Relaxed crystal structures

LaBiNiO6 (P312), relaxed in r2SCAN+U:
{"group": "P312", "cell": {"a": 5.2, "c": 5.227}, "sites": [["La", "1a", 0, 0, 0], ["Ni", "1d", "1/3", "2/3", 0.5], ["Bi", "1f", "2/3", "1/3", 0.5], ["O", "6l", 0.3521, -0.0325, 0.2892]]}

PbNiTeO6 (P312), relaxed in r2SCAN+U:
{"group": "P312", "cell": {"a": 5.033, "c": 5.438}, "sites": [["Pb", "1a", 0, 0, 0], ["Ni", "1d", "1/3", "2/3", 0.5], ["Te", "1f", "2/3", "1/3", 0.5], ["O", "6l", 0.373, -0.0082, 0.304]]}

NaNi3O6 (Cmcm), relaxed in r2SCAN+U:
{"group": "Cmcm", "cell": {"a": 8.297, "b": 4.912, "c": 11.311}, "sites": [["Na", "4c", 0, 0.6777, 0.25], ["Ni", "4a", 0, 0, 0], ["Ni", "8e", 0.3339, 0, 0], ["O", "8f", 0, 0.3614, 0.0897], ["O", "16h", 0.1665, 0.8282, 0.0842]]}
